Relaxed structures from a DFT study of Y in place of Al at the 180° domain wall on (10-10) in wurtzite AlN

They can include metastable forms and reference structures, such as a clean host or a free molecule. Learned potentials proposed many of the starting structures, and made any amorphous part.

The defect with the wall at one place (Al107N108Y), relaxed in r2SCAN+rVV10:
216
Lattice="10.0516 0 0 0 9.1249 0 0.0001 1.5206 23.7574" pbc="T T T"
N 2.675 2.196 0.931
Al 4.584 2.196 0.936
N 7.7 2.197 0.937
Al 9.608 2.196 0.944
N 2.675 5.238 0.936
Al 4.584 5.238 0.941
N 7.697 5.238 0.947
N 2.675 8.281 0.932
Al 4.584 8.28 0.936
N 7.7 8.28 0.938
Al 9.608 8.281 0.944
Al 9.604 5.238 0.961
N 0.181 0.676 1.782
Al 2.056 0.676 1.768
N 5.205 0.676 1.778
Al 7.081 0.676 1.77
N 0.181 3.714 1.786
Al 2.056 3.716 1.769
N 5.204 3.716 1.78
Al 7.079 3.716 1.774
N 0.181 6.763 1.786
Al 2.057 6.76 1.769
N 5.204 6.761 1.78
Al 7.079 6.761 1.774
N 2.683 0.677 3.53
Al 4.571 0.676 3.537
N 7.708 0.676 3.533
Al 9.597 0.677 3.539
N 2.683 3.717 3.531
Al 4.571 3.717 3.538
N 7.708 3.716 3.535
Al 9.597 3.715 3.542
N 2.683 6.76 3.532
Al 4.571 6.76 3.538
N 7.708 6.76 3.535
Al 9.597 6.761 3.542
N 0.17 2.196 4.406
Al 2.058 2.196 4.399
N 5.196 2.196 4.405
Al 7.084 2.196 4.401
N 0.17 5.238 4.402
Al 2.058 5.238 4.396
N 5.196 5.238 4.403
Al 7.084 5.238 4.399
N 0.171 8.282 4.404
Al 2.058 8.281 4.397
N 5.196 8.281 4.404
Al 7.084 8.281 4.399
N 2.693 2.197 6.157
Al 4.568 2.197 6.167
N 7.718 2.196 6.159
Al 9.594 2.196 6.167
N 2.694 5.237 6.154
Al 4.569 5.237 6.165
N 7.718 5.238 6.157
Al 9.594 5.237 6.162
N 2.694 8.282 6.155
Al 4.569 8.281 6.165
N 7.718 8.281 6.158
Al 9.594 8.282 6.163
N 0.164 0.675 6.996
Al 2.071 0.676 6.997
N 5.186 0.676 7.002
Al 7.094 0.676 6.999
N 0.164 3.718 6.995
Al 2.071 3.718 6.997
N 5.186 3.717 7.001
Al 7.094 3.717 6.998
N 0.167 6.759 6.986
Al 2.074 6.759 6.991
N 5.185 6.759 6.998
Al 7.093 6.759 6.994
Al 0.254 0.674 8.843
N 2.163 0.675 8.847
N 7.188 0.676 8.848
Al 0.254 3.719 8.842
N 2.163 3.718 8.847
N 7.188 3.718 8.847
Al 0.256 6.759 8.829
N 2.165 6.759 8.841
Al 5.28 6.759 8.846
N 7.186 6.759 8.841
Al 5.281 0.676 8.851
Al 5.281 3.718 8.851
Al 2.781 2.197 9.682
N 4.658 2.197 9.694
Al 7.806 2.197 9.681
N 9.681 2.197 9.675
Al 2.783 5.24 9.68
N 4.658 5.24 9.69
Al 7.806 5.241 9.677
N 9.682 5.247 9.67
Al 2.783 8.278 9.68
N 4.658 8.278 9.69
Al 7.806 8.277 9.677
N 9.682 8.272 9.671
Al 0.264 2.197 11.429
N 2.152 2.197 11.444
N 7.182 2.197 11.446
N 2.158 5.244 11.443
Al 5.293 5.241 11.447
N 7.178 5.244 11.436
Al 0.273 5.256 11.42
Al 0.273 8.262 11.42
N 2.158 8.274 11.443
Al 5.293 8.277 11.447
N 7.178 8.275 11.437
Al 5.293 2.197 11.452
Al 2.773 3.719 12.315
N 4.663 3.721 12.316
Al 7.806 3.725 12.307
N 9.695 3.743 12.258
Al 2.779 6.759 12.326
N 4.67 6.759 12.327
Al 7.8 6.759 12.318
N 9.695 6.759 12.32
Al 2.773 9.799 12.315
N 4.663 9.798 12.316
Al 7.806 9.793 12.307
N 9.695 9.776 12.258
Al 0.258 3.736 14.002
Al 0.258 9.782 14.002
N 2.158 3.708 14.082
Al 5.301 3.738 14.065
N 7.172 3.747 14.059
Al 0.266 6.759 14.079
N 2.154 6.759 14.085
Al 5.293 6.759 14.083
N 7.188 6.759 14.078
N 2.158 9.81 14.082
Al 5.301 9.781 14.065
N 7.172 9.772 14.059
N 9.593 2.197 14.689
Al 2.869 2.197 14.931
N 4.747 2.197 14.935
Al 7.753 2.197 14.899
Al 2.773 5.235 14.964
N 4.662 5.24 14.963
Al 7.808 5.24 14.96
N 9.708 5.228 14.965
Al 2.773 8.283 14.964
N 4.662 8.278 14.963
Al 7.808 8.278 14.96
N 9.708 8.291 14.965
Y 0.271 2.197 16.701
N 2.454 2.197 16.72
Al 5.308 2.197 16.721
N 7.247 2.197 16.716
N 2.162 5.227 16.728
Al 0.264 5.276 16.741
Al 5.301 5.257 16.715
N 7.173 5.26 16.708
Al 0.264 8.242 16.741
N 2.162 8.291 16.728
Al 5.301 8.261 16.715
N 7.173 8.259 16.708
Al 2.871 3.74 17.618
N 4.748 3.738 17.618
Al 7.758 3.76 17.632
Al 2.775 6.759 17.607
N 4.661 6.759 17.607
Al 7.815 6.759 17.605
N 9.701 6.759 17.621
Al 2.871 9.779 17.618
N 4.748 9.78 17.618
Al 7.758 9.759 17.632
N 9.601 3.913 17.734
N 9.601 9.605 17.735
N 2.162 3.721 19.353
Al 5.302 3.722 19.39
N 7.175 3.72 19.398
Al 0.26 3.762 19.419
Al 0.259 6.759 19.384
N 2.154 6.759 19.365
Al 5.292 6.759 19.364
N 7.187 6.759 19.363
Al 0.26 9.757 19.419
N 2.162 9.797 19.353
Al 5.302 9.796 19.39
N 7.175 9.799 19.398
Al 2.778 2.197 20.233
N 4.664 2.197 20.245
Al 7.816 2.197 20.245
N 9.709 2.197 20.245
Al 2.782 5.242 20.242
N 4.668 5.244 20.249
Al 2.782 8.276 20.242
N 4.668 8.274 20.249
Al 7.815 5.244 20.253
N 9.698 5.263 20.301
Al 7.815 8.274 20.253
N 9.698 8.255 20.301
Al 0.273 2.197 22.016
N 2.149 2.197 21.994
Al 5.299 2.197 22.007
N 7.177 2.197 22.003
Al 0.276 5.247 22.043
N 2.152 5.239 22.002
Al 5.298 5.241 22.011
N 7.173 5.243 22.009
Al 0.276 8.271 22.043
N 2.152 8.279 22.002
Al 5.298 8.277 22.012
N 7.173 8.276 22.009
Al 2.774 3.716 22.839
N 4.681 3.717 22.844
Al 7.797 3.719 22.845
Al 2.776 6.759 22.845
Al 2.774 9.802 22.84
N 4.681 9.801 22.844
Al 7.797 9.8 22.846
N 9.707 3.715 22.854
N 4.68 6.759 22.85
Al 7.8 6.759 22.855
N 9.708 6.759 22.881
N 9.707 9.803 22.854

The defect with the wall at one place (Al107N108Y), relaxed in r2SCAN+rVV10:
216
Lattice="10.0516 0 0 0 9.1249 0 0.0001 1.5206 23.7574" pbc="T T T"
N 2.694 2.196 0.915
Al 4.599 2.196 0.921
N 7.715 2.196 0.915
Al 9.623 2.196 0.903
N 2.692 5.238 0.922
Al 4.599 5.238 0.926
N 7.716 5.237 0.922
Al 9.626 5.236 0.918
N 2.692 8.28 0.922
Al 4.599 8.28 0.925
N 7.717 8.28 0.921
Al 9.626 8.281 0.917
N 0.197 0.684 1.745
N 0.197 3.709 1.745
N 0.198 6.759 1.749
Al 2.074 0.678 1.751
N 5.222 0.677 1.764
Al 7.096 0.677 1.754
Al 2.074 3.714 1.751
N 5.222 3.715 1.765
Al 7.096 3.715 1.754
Al 2.073 6.759 1.756
N 5.222 6.759 1.768
Al 7.098 6.759 1.757
N 2.702 0.681 3.511
Al 4.587 0.678 3.521
N 7.721 0.681 3.518
Al 9.607 0.693 3.494
N 2.702 3.712 3.511
Al 4.587 3.714 3.521
N 7.721 3.712 3.518
Al 9.607 3.699 3.494
N 2.698 6.759 3.521
Al 4.586 6.759 3.527
N 7.727 6.759 3.518
Al 9.616 6.759 3.503
N 0.185 5.213 4.332
N 0.185 8.305 4.332
N 0.184 2.196 4.395
Al 2.08 2.196 4.393
N 5.21 2.196 4.401
Al 7.1 2.196 4.4
Al 2.074 5.23 4.381
N 5.217 5.235 4.391
Al 7.106 5.236 4.389
Al 2.074 8.287 4.381
N 5.217 8.283 4.391
Al 7.106 8.281 4.389
N 2.708 5.209 6.133
Al 4.579 5.218 6.14
Al 9.621 5.219 6.076
N 2.708 8.308 6.133
Al 4.579 8.299 6.14
Al 9.621 8.298 6.076
N 2.692 2.196 6.153
Al 4.586 2.196 6.158
N 7.726 2.196 6.16
Al 9.613 2.196 6.154
N 7.722 5.247 6.157
N 7.722 8.27 6.157
N 0.286 6.759 6.764
N 0.172 0.665 7.04
Al 2.072 0.677 7.035
N 5.218 0.677 7.037
Al 7.107 0.672 7.038
N 0.172 3.728 7.04
Al 2.072 3.715 7.035
N 5.218 3.715 7.037
Al 7.107 3.72 7.038
Al 2.127 6.759 6.974
N 5.133 6.759 7.009
Al 7.011 6.759 7.006
N 2.707 0.697 8.782
Al 4.579 0.694 8.789
N 7.718 0.664 8.802
Al 9.616 0.713 8.815
N 2.707 3.696 8.782
Al 4.579 3.699 8.789
N 7.718 3.728 8.802
Al 9.616 3.679 8.815
N 2.633 6.759 8.791
Al 4.572 6.759 8.795
N 7.426 6.759 8.794
Y 9.608 6.758 8.776
N 0.179 2.196 9.695
Al 2.065 2.196 9.679
N 5.219 2.196 9.681
Al 7.105 2.196 9.682
Al 2.122 5.196 9.707
N 5.132 5.217 9.693
Al 7.009 5.215 9.693
Al 2.122 8.321 9.707
N 5.132 8.3 9.693
Al 7.009 8.302 9.693
N 0.279 5.042 9.809
N 0.279 8.475 9.809
N 2.693 2.196 11.438
Al 4.588 2.196 11.439
N 7.726 2.196 11.439
N 7.718 5.234 11.428
N 7.718 8.283 11.428
Al 9.621 2.196 11.459
N 2.705 5.235 11.473
Al 4.579 5.233 11.464
Al 9.621 5.194 11.494
N 2.705 8.282 11.473
Al 4.579 8.284 11.464
Al 9.621 8.323 11.494
Al 2.066 3.711 12.328
N 5.212 3.711 12.324
Al 7.098 3.713 12.317
N 0.171 6.759 12.319
Al 2.064 6.759 12.32
N 5.217 6.759 12.319
Al 7.102 6.759 12.307
Al 2.065 9.806 12.328
N 5.212 9.806 12.324
Al 7.098 9.804 12.317
N 0.182 3.692 12.376
N 0.182 9.825 12.376
N 2.707 3.713 14.084
Al 4.582 3.714 14.086
N 7.728 3.716 14.077
Al 9.604 3.708 14.118
N 2.703 6.758 14.078
Al 4.581 6.758 14.082
N 7.731 6.758 14.068
Al 9.607 6.758 14.09
N 2.707 9.805 14.083
Al 4.582 9.803 14.086
N 7.728 9.801 14.077
Al 9.604 9.809 14.118
Al 2.081 2.196 14.93
N 5.2 2.196 14.925
Al 7.104 2.196 14.92
N 0.173 5.24 14.929
Al 2.083 5.237 14.92
N 5.199 5.238 14.919
Al 7.106 5.239 14.914
N 0.173 8.277 14.929
Al 2.083 8.28 14.92
N 5.199 8.279 14.919
Al 7.106 8.278 14.914
N 0.172 2.196 14.956
Al 0.276 2.196 16.793
N 2.183 2.196 16.779
Al 5.296 2.196 16.773
N 7.205 2.196 16.768
Al 0.273 5.239 16.776
N 2.18 5.237 16.77
Al 5.297 5.238 16.768
N 7.205 5.238 16.764
Al 0.273 8.278 16.776
N 2.18 8.28 16.769
Al 5.297 8.279 16.768
N 7.205 8.279 16.763
Al 2.801 3.719 17.606
N 4.676 3.718 17.612
Al 7.824 3.718 17.601
N 9.699 3.72 17.618
Al 2.799 6.759 17.602
N 4.675 6.759 17.61
Al 7.824 6.759 17.6
N 9.699 6.759 17.614
Al 2.801 9.798 17.606
N 4.676 9.798 17.612
Al 7.824 9.799 17.601
N 9.699 9.796 17.618
Al 0.283 3.719 19.373
N 2.172 3.718 19.367
Al 5.309 3.717 19.37
N 7.197 3.717 19.364
Al 0.283 6.759 19.371
N 2.172 6.759 19.365
Al 5.309 6.759 19.369
N 7.197 6.759 19.362
Al 0.283 9.798 19.373
N 2.172 9.799 19.367
Al 5.309 9.799 19.37
N 7.197 9.799 19.363
Al 2.796 2.196 20.231
N 4.684 2.196 20.235
Al 7.822 2.196 20.229
N 9.71 2.195 20.234
Al 2.796 5.239 20.231
N 4.684 5.239 20.236
Al 7.822 5.239 20.229
N 9.71 5.24 20.235
Al 2.796 8.279 20.233
N 4.684 8.279 20.237
Al 7.822 8.279 20.23
N 9.71 8.278 20.238
Al 0.286 2.195 21.994
N 2.162 2.196 21.989
Al 5.311 2.195 21.997
N 7.186 2.195 21.986
Al 0.286 5.239 21.995
N 2.162 5.239 21.989
Al 5.311 5.239 21.997
N 7.186 5.239 21.986
Al 0.286 8.279 21.998
N 2.162 8.279 21.991
Al 5.311 8.279 21.999
N 7.186 8.279 21.989
Al 2.787 3.717 22.826
N 4.695 3.717 22.829
Al 7.806 3.717 22.823
N 9.713 3.717 22.818
Al 2.785 6.759 22.831
N 4.693 6.759 22.834
Al 7.809 6.758 22.829
N 9.716 6.758 22.828
Al 2.785 9.8 22.83
N 4.693 9.8 22.833
Al 7.809 9.8 22.828
N 9.716 9.801 22.827

The defect with the wall at one place (Al107N108Y), relaxed in r2SCAN+rVV10:
216
Lattice="10.0516 0 0 0 9.1249 0 0.0001 1.5206 23.7574" pbc="T T T"
N 2.679 2.196 0.924
Al 4.586 2.196 0.925
N 7.703 2.196 0.924
Al 9.611 2.196 0.923
N 2.679 5.24 0.924
Al 4.586 5.24 0.926
N 7.703 5.24 0.924
Al 9.611 5.241 0.924
N 2.679 8.28 0.926
Al 4.586 8.28 0.928
N 7.703 8.28 0.926
Al 9.611 8.28 0.928
N 0.184 0.677 1.764
Al 2.059 0.677 1.759
N 5.209 0.677 1.767
Al 7.085 0.676 1.759
N 0.185 3.718 1.754
Al 2.06 3.718 1.755
N 5.209 3.718 1.764
Al 7.083 3.718 1.754
N 0.184 6.759 1.765
Al 2.059 6.759 1.76
N 5.209 6.759 1.768
Al 7.084 6.76 1.76
N 2.687 0.677 3.522
Al 4.576 0.676 3.526
N 7.713 0.677 3.522
Al 9.602 0.677 3.521
N 2.689 3.718 3.517
Al 4.575 3.718 3.521
N 7.711 3.718 3.515
Al 9.599 3.718 3.507
N 2.687 6.759 3.523
Al 4.576 6.759 3.526
N 7.713 6.759 3.522
Al 9.602 6.758 3.522
N 0.175 2.206 4.374
Al 2.063 2.2 4.386
N 5.2 2.199 4.39
Al 7.087 2.199 4.384
N 0.175 5.23 4.375
Al 2.063 5.236 4.386
N 5.2 5.236 4.39
Al 7.087 5.236 4.384
N 0.172 8.28 4.384
Al 2.059 8.28 4.387
N 5.204 8.28 4.39
Al 7.093 8.28 4.39
N 2.701 2.206 6.146
N 7.722 2.201 6.142
Al 9.598 2.21 6.129
N 2.701 5.23 6.146
N 7.722 5.235 6.142
Al 9.598 5.226 6.13
N 2.703 8.28 6.143
Al 4.575 8.28 6.149
Al 4.574 2.204 6.151
Al 4.574 5.232 6.152
N 7.723 8.28 6.155
Al 9.603 8.28 6.151
N 0.193 0.699 6.928
N 0.193 6.737 6.928
Al 2.09 0.679 6.979
N 5.182 0.68 6.983
Al 7.092 0.683 6.984
N 0.159 3.718 6.996
Al 2.07 3.718 6.997
N 5.194 3.718 6.998
Al 7.101 3.718 6.995
Al 2.09 6.757 6.979
N 5.182 6.756 6.983
Al 7.092 6.752 6.984
Al 0.232 0.699 8.76
N 2.154 0.666 8.844
Al 5.281 0.697 8.833
N 7.165 0.709 8.832
Al 0.247 3.718 8.849
Al 5.279 3.718 8.849
N 7.194 3.718 8.846
Al 0.232 6.737 8.76
Al 5.281 6.738 8.833
N 7.165 6.727 8.832
N 2.154 6.77 8.844
N 2.152 3.718 8.851
N 9.567 8.28 9.392
Al 7.746 8.28 9.62
Al 2.767 2.193 9.689
N 4.643 2.201 9.696
Al 7.804 2.2 9.692
N 9.689 2.186 9.701
Al 2.767 5.243 9.689
N 4.643 5.235 9.696
Al 7.804 5.236 9.692
N 9.689 5.25 9.701
Al 2.859 8.28 9.654
N 4.723 8.28 9.667
N 7.166 2.218 11.444
N 7.166 5.218 11.444
Y 0.263 8.28 11.413
N 7.241 8.28 11.446
Al 0.262 2.234 11.479
N 2.155 2.186 11.46
Al 5.296 2.215 11.452
Al 0.262 5.202 11.479
Al 5.296 5.221 11.452
N 2.155 5.25 11.46
N 2.442 8.28 11.452
Al 5.304 8.28 11.455
Al 2.767 3.718 12.338
N 4.654 3.718 12.339
Al 7.806 3.718 12.338
Al 2.86 6.739 12.349
N 4.739 6.74 12.349
Al 2.86 9.822 12.349
N 4.739 9.821 12.349
N 9.694 3.718 12.352
Al 7.752 6.72 12.363
Al 7.752 9.841 12.363
N 9.599 0.865 12.462
N 9.599 6.571 12.462
Al 0.256 3.718 14.115
N 2.149 3.718 14.097
Al 5.288 3.718 14.095
N 7.182 3.718 14.097
Al 0.258 6.718 14.147
N 2.157 6.756 14.087
Al 5.298 6.756 14.119
N 7.17 6.758 14.128
Al 0.258 9.842 14.147
N 2.157 9.805 14.087
Al 5.297 9.805 14.119
N 7.17 9.803 14.128
Al 2.774 2.201 14.98
N 4.662 2.202 14.981
Al 7.806 2.202 14.989
N 9.693 2.221 15.03
Al 2.774 5.235 14.98
N 4.662 5.234 14.981
Al 7.806 5.234 14.989
N 9.693 5.215 15.03
Al 2.77 8.28 14.972
N 4.659 8.28 14.977
Al 7.808 8.28 14.983
N 9.704 8.28 14.978
N 2.157 2.198 16.738
Al 5.289 2.2 16.736
N 7.178 2.2 16.742
N 2.157 5.238 16.738
Al 5.289 5.236 16.736
N 7.178 5.235 16.742
Al 0.265 8.28 16.741
N 2.155 8.28 16.73
Al 5.291 8.28 16.732
N 7.183 8.28 16.738
Al 0.268 2.206 16.766
Al 0.267 5.23 16.766
Al 2.782 3.718 17.615
N 4.668 3.718 17.614
Al 7.804 3.718 17.62
N 9.692 3.718 17.642
Al 2.78 6.761 17.609
N 4.669 6.76 17.609
Al 7.804 6.758 17.613
N 9.694 6.761 17.618
Al 2.78 9.8 17.609
N 4.669 9.8 17.608
Al 7.804 9.802 17.612
N 9.694 9.799 17.618
Al 0.266 3.718 19.386
N 2.157 3.718 19.371
Al 5.29 3.718 19.369
N 7.18 3.718 19.374
Al 0.265 6.761 19.373
N 2.157 6.76 19.365
Al 5.291 6.76 19.365
N 7.182 6.759 19.368
Al 0.265 9.799 19.372
N 2.157 9.8 19.365
Al 5.291 9.801 19.365
N 7.182 9.801 19.368
Al 2.784 2.196 20.236
N 4.67 2.196 20.24
Al 7.809 2.196 20.238
N 9.696 2.193 20.247
Al 2.784 5.24 20.236
N 4.67 5.24 20.24
Al 7.809 5.239 20.238
N 9.696 5.242 20.247
Al 2.784 8.28 20.235
N 4.67 8.28 20.238
Al 7.808 8.281 20.236
N 9.695 8.281 20.244
Al 0.272 2.195 22.005
N 2.148 2.196 21.993
Al 5.297 2.196 22.001
N 7.173 2.196 21.994
Al 0.272 5.24 22.005
N 2.148 5.239 21.993
Al 5.297 5.239 22
N 7.173 5.239 21.994
Al 0.272 8.281 22.003
N 2.148 8.281 21.992
Al 5.297 8.281 22
N 7.173 8.281 21.993
Al 2.772 3.717 22.832
N 4.679 3.718 22.834
Al 7.796 3.717 22.833
N 9.704 3.717 22.834
Al 2.772 6.76 22.833
N 4.679 6.76 22.835
Al 7.796 6.76 22.833
N 9.704 6.761 22.835
Al 2.772 9.801 22.834
N 4.679 9.801 22.836
Al 7.797 9.8 22.835
N 9.704 9.8 22.838

The defect with the wall at one place (Al107N108Y), relaxed in r2SCAN+rVV10:
216
Lattice="10.0516 0 0 0 9.1249 0 0.0001 1.5206 23.7574" pbc="T T T"
N 2.681 2.196 0.922
Al 4.588 2.196 0.925
N 7.706 2.196 0.925
Al 9.614 2.195 0.92
N 2.681 5.24 0.922
Al 4.588 5.239 0.926
N 7.705 5.24 0.925
Al 9.613 5.241 0.921
N 2.681 8.28 0.924
Al 4.588 8.28 0.927
N 7.706 8.28 0.927
Al 9.614 8.28 0.926
N 0.189 3.718 1.749
N 0.188 0.677 1.76
Al 2.063 0.676 1.757
N 5.213 0.676 1.767
Al 7.088 0.676 1.761
Al 2.064 3.718 1.753
N 5.212 3.718 1.765
Al 7.086 3.718 1.756
N 0.188 6.759 1.761
Al 2.063 6.759 1.758
N 5.213 6.759 1.768
Al 7.088 6.759 1.761
N 2.694 0.677 3.518
Al 4.581 0.676 3.525
N 7.719 0.677 3.521
Al 9.607 0.678 3.516
N 2.696 3.718 3.51
Al 4.58 3.718 3.523
N 7.717 3.718 3.515
Al 9.603 3.718 3.499
N 2.694 6.759 3.518
Al 4.581 6.759 3.526
N 7.719 6.759 3.522
Al 9.607 6.757 3.517
N 0.183 2.208 4.368
Al 2.075 2.201 4.385
N 5.207 2.198 4.393
Al 7.096 2.199 4.39
N 0.183 5.228 4.368
Al 2.075 5.234 4.385
N 5.207 5.238 4.393
Al 7.096 5.237 4.39
N 0.185 8.28 4.373
Al 2.074 8.28 4.387
N 5.21 8.28 4.394
Al 7.101 8.28 4.394
N 2.702 2.205 6.14
N 7.719 2.203 6.147
Al 9.609 2.218 6.116
N 2.702 5.231 6.14
N 7.719 5.233 6.147
Al 9.609 5.217 6.116
N 2.699 8.28 6.145
Al 9.624 8.28 6.129
Al 4.59 2.198 6.151
Al 4.59 5.237 6.151
Al 4.591 8.28 6.151
N 7.731 8.28 6.152
N 0.191 0.708 6.95
N 0.191 6.728 6.95
Al 2.076 0.684 7.003
N 5.219 0.676 7.023
Al 7.102 0.678 7.016
N 0.181 3.718 7.026
Al 2.072 3.718 7.019
N 5.209 3.718 7.031
Al 7.095 3.718 7.027
Al 2.076 6.751 7.003
N 5.219 6.76 7.023
Al 7.103 6.758 7.016
Al 9.622 0.705 8.694
Al 9.622 6.731 8.694
N 2.734 0.697 8.753
Al 4.601 0.68 8.787
N 7.74 0.684 8.78
N 2.694 3.718 8.784
Al 4.572 3.718 8.788
N 7.733 3.718 8.788
Al 9.61 3.718 8.795
N 2.734 6.738 8.753
Al 4.601 6.756 8.787
N 7.741 6.752 8.78
N 0.265 8.28 9.332
N 0.172 2.183 9.639
Al 2.087 2.189 9.629
N 5.193 2.201 9.63
Al 7.103 2.2 9.636
Al 2.087 5.246 9.628
N 5.193 5.234 9.63
Al 7.103 5.235 9.636
N 0.172 5.253 9.638
Al 2.139 8.28 9.562
N 5.231 8.28 9.639
Al 7.127 8.28 9.623
N 2.307 8.28 11.408
Al 0.261 2.241 11.504
N 2.172 2.194 11.483
Al 5.268 2.212 11.483
N 7.156 2.221 11.485
Al 0.261 5.195 11.504
N 2.172 5.242 11.482
Al 5.268 5.224 11.483
N 7.156 5.215 11.485
Y 0.053 8.28 11.453
Al 5.299 8.28 11.491
N 7.297 8.28 11.497
Al 2.771 3.718 12.336
N 4.641 3.718 12.345
Al 7.811 3.718 12.336
Al 2.81 6.764 12.315
N 4.694 6.755 12.345
Al 2.81 9.797 12.315
N 4.694 9.805 12.345
N 9.683 3.718 12.351
Al 7.74 6.688 12.394
Al 7.74 9.873 12.394
N 9.573 0.917 12.498
N 9.573 6.518 12.498
Al 0.244 3.718 14.12
N 2.135 3.718 14.095
Al 5.284 3.718 14.102
N 7.177 3.718 14.101
N 2.147 6.759 14.08
Al 5.268 6.756 14.123
N 7.141 6.755 14.144
N 2.147 9.802 14.08
Al 5.268 9.804 14.123
N 7.14 9.806 14.144
Al 0.253 6.71 14.163
Al 0.253 9.85 14.163
Al 2.76 2.2 14.973
N 4.649 2.205 14.981
Al 7.794 2.204 14.999
N 9.681 2.225 15.044
Al 2.76 5.235 14.974
N 4.649 5.231 14.981
Al 7.794 5.232 14.999
N 9.681 5.211 15.044
Al 2.753 8.28 14.969
N 4.641 8.28 14.982
Al 7.787 8.28 14.988
N 9.686 8.28 14.974
N 2.149 2.197 16.737
Al 5.278 2.199 16.738
N 2.149 5.238 16.737
Al 5.278 5.236 16.738
Al 0.252 8.28 16.742
N 2.141 8.28 16.73
Al 5.28 8.28 16.735
N 7.172 8.28 16.745
Al 0.26 2.208 16.774
N 7.166 2.201 16.75
Al 0.259 5.227 16.775
N 7.166 5.234 16.75
Al 2.773 3.718 17.613
N 4.659 3.718 17.615
Al 7.795 3.718 17.626
Al 2.77 6.761 17.608
N 4.659 6.76 17.61
Al 7.795 6.758 17.617
N 9.685 6.762 17.621
Al 2.77 9.799 17.608
N 4.659 9.8 17.61
Al 7.794 9.803 17.616
N 9.685 9.799 17.621
N 9.684 3.718 17.651
Al 0.261 3.718 19.391
N 2.152 3.718 19.37
Al 5.284 3.718 19.37
N 7.174 3.718 19.379
Al 0.259 6.762 19.374
N 2.151 6.76 19.365
Al 5.285 6.759 19.366
N 7.176 6.759 19.372
Al 0.259 9.799 19.374
N 2.151 9.8 19.365
Al 5.285 9.801 19.366
N 7.175 9.801 19.372
Al 2.779 2.195 20.236
N 4.665 2.196 20.241
Al 7.804 2.196 20.241
N 9.691 2.192 20.25
Al 2.779 5.24 20.236
N 4.665 5.24 20.24
Al 7.804 5.24 20.241
N 9.691 5.243 20.249
Al 2.779 8.28 20.234
N 4.665 8.28 20.239
Al 7.804 8.28 20.238
N 9.69 8.281 20.245
Al 0.271 2.194 22.006
N 2.147 2.196 21.993
Al 5.296 2.196 22.001
N 7.171 2.196 21.997
Al 0.271 5.24 22.006
N 2.147 5.239 21.993
Al 5.296 5.239 22
N 7.17 5.239 21.997
Al 0.27 8.281 22.003
N 2.147 8.281 21.992
Al 5.296 8.28 21.999
N 7.171 8.281 21.995
Al 2.772 3.717 22.832
N 4.679 3.717 22.834
Al 7.795 3.717 22.834
N 9.703 3.717 22.832
Al 2.772 6.76 22.832
N 4.679 6.76 22.834
Al 7.795 6.76 22.834
N 9.702 6.761 22.834
Al 2.772 9.8 22.834
N 4.679 9.8 22.836
Al 7.796 9.8 22.836
N 9.703 9.8 22.837
